Relaxed structures from a DFT study of gaseous Ni(CO); name: carbonylnickel

They can include metastable forms and fragments. An ion may have rearranged or come apart. Learned potentials proposed many of the starting structures.

The neutral form of Ni(CO) (1 C, 1 Ni and 1 O atoms, singlet), relaxed in ωB97X-D3(BJ):
3
pbc="F F F"
Ni 1.48 -0.006 0.264
C -0.176 0.001 -0.031
O -1.304 0.006 -0.232

The cation of Ni(CO) (1 C, 1 Ni and 1 O atoms, charge +1, doublet), relaxed in ωB97X-D3(BJ):
3
pbc="F F F"
Ni 1.625 -0.004 0.292
C -0.264 0.001 -0.048
O -1.361 0.004 -0.245

The anion of Ni(CO) (1 C, 1 Ni and 1 O atoms, charge -1, doublet), relaxed in ωB97X-D3(BJ):
3
pbc="F F F"
Ni -0.797 -1.098 0.65
C 0.09 0.123 -0.073
O 0.707 0.974 -0.577
